Relaxed surfaces of Pd3Se (Cmcm)

Miller indices refer to the conventional cell with roughly a = 7.8 Å, b = 5.7 Å, c = 6.1 Å. A slab's termination, or an adsorbate's site, needn't be the most stable one. Unless it was free, the lattice is the bulk crystal's, which may come from another functional.

A (112) slab with OH added as an adsorbate (HOPd48Se16), relaxed in r2SCAN with the first 32 atoms held:
66
Lattice="9.5037 0 0 -1.8142 10.963 0 0 0 23.873" pbc="T T F"
Se 1.108 1.031 6.195
Se 5.86 1.031 6.195
Se 3.396 4.917 6.25
Se 8.148 4.917 6.25
Pd 3.45 0.466 6.671
Pd 8.202 0.466 6.671
Pd 1.047 5.638 6.734
Pd 5.799 5.638 6.734
Pd 1.096 8.511 6.947
Pd 5.848 8.511 6.947
Pd -0.002 2.993 6.999
Pd 4.75 2.993 6.999
Pd 3.513 6.946 7.509
Pd 8.265 6.946 7.509
Pd -0.804 10.28 7.875
Pd 3.948 10.28 7.875
Pd 2.451 3.934 8.408
Pd 7.203 3.934 8.408
Se 2.419 8.647 8.902
Se 7.171 8.647 8.902
Pd 0.114 5.277 9.291
Pd 4.865 5.277 9.291
Pd 1.503 10.883 9.308
Pd 6.255 10.883 9.308
Pd 0.078 8.176 9.632
Pd 4.829 8.176 9.632
Pd -0.098 2.508 9.679
Pd 4.654 2.508 9.679
Se 2.271 1.974 9.925
Se 7.023 1.974 9.925
Pd 2.472 6.602 10.313
Pd 7.224 6.602 10.313
Pd 5.582 0.208 11.045
Pd 0.824 0.188 11.053
Se 1.022 4.787 11.445
Se 5.769 4.886 11.457
Pd 3.392 4.289 11.652
Pd 8.141 4.303 11.681
Pd 1.428 9.609 11.748
Pd 6.144 9.585 11.74
Pd 0.001 6.851 12.046
Pd 3.156 1.535 12.097
Pd 7.956 1.546 12.063
Pd 4.657 6.909 12.081
Se -0.919 9.063 12.42
Se 3.811 9.156 12.505
Pd 5.594 2.869 12.897
Pd 0.876 2.834 13.052
Pd 7.008 7.47 13.449
Pd 2.222 7.59 13.566
Pd 2.768 10.94 13.826
Pd 7.463 10.899 13.805
Pd 3.262 3.836 14.331
Pd 8.061 3.878 14.358
Pd 5.179 9.296 14.427
Pd 0.216 9.371 14.45
Pd 7.022 1.224 14.637
Pd -0.182 6.43 14.711
Pd 4.563 6.358 14.713
Pd 2.291 1.19 14.859
Se -0.123 1.926 15.136
Se 4.733 2.025 15.1
Se 2.152 5.794 15.158
Se 6.918 5.813 15.183
O 0.732 10.456 16.152
H 1.669 10.402 16.373

A (112) slab with OH added as an adsorbate (HOPd48Se16), relaxed in r2SCAN with the first 32 atoms held:
66
Lattice="9.5037 0 0 -1.8142 10.963 0 0 0 23.873" pbc="T T F"
Se 1.108 1.031 6.195
Se 5.86 1.031 6.195
Se 3.396 4.917 6.25
Se 8.148 4.917 6.25
Pd 3.45 0.466 6.671
Pd 8.202 0.466 6.671
Pd 1.047 5.638 6.734
Pd 5.799 5.638 6.734
Pd 1.096 8.511 6.947
Pd 5.848 8.511 6.947
Pd -0.002 2.993 6.999
Pd 4.75 2.993 6.999
Pd 3.513 6.946 7.509
Pd 8.265 6.946 7.509
Pd -0.804 10.28 7.875
Pd 3.948 10.28 7.875
Pd 2.451 3.934 8.408
Pd 7.203 3.934 8.408
Se 2.419 8.647 8.902
Se 7.171 8.647 8.902
Pd 0.114 5.277 9.291
Pd 4.865 5.277 9.291
Pd 1.503 10.883 9.308
Pd 6.255 10.883 9.308
Pd 0.078 8.176 9.632
Pd 4.829 8.176 9.632
Pd -0.098 2.508 9.679
Pd 4.654 2.508 9.679
Se 2.271 1.974 9.925
Se 7.023 1.974 9.925
Pd 2.472 6.602 10.313
Pd 7.224 6.602 10.313
Pd 0.835 0.178 11.054
Pd 5.558 0.226 11.135
Se 1.013 4.848 11.444
Se 5.776 4.844 11.449
Pd 3.385 4.305 11.651
Pd 8.135 4.296 11.702
Pd 1.44 9.598 11.738
Pd 6.164 9.62 11.768
Pd -0.086 6.884 12.049
Pd 3.172 1.53 12.079
Pd 7.938 1.544 12.065
Pd 4.736 6.901 12.054
Se 3.844 9.142 12.523
Se -0.897 9.144 12.567
Pd 5.564 2.828 12.898
Pd 0.843 2.884 12.943
Pd 2.27 7.394 13.345
Pd 7.019 7.51 13.496
Pd 9.342 0.014 13.828
Pd 2.841 10.934 13.933
Pd 3.32 3.933 14.341
Pd 8.152 3.941 14.405
Pd 0.551 9.333 14.421
Pd 5.244 9.37 14.435
Pd 2.31 1.311 14.663
Pd 7.074 1.334 14.673
Pd 4.601 6.411 14.711
Pd -0.138 6.472 14.722
Se 4.714 2.087 15.132
Se -0.036 1.993 15.17
Se 6.947 5.847 15.219
Se 2.193 5.863 15.195
O 2.24 9.602 15.608
H 2.037 10.175 16.358
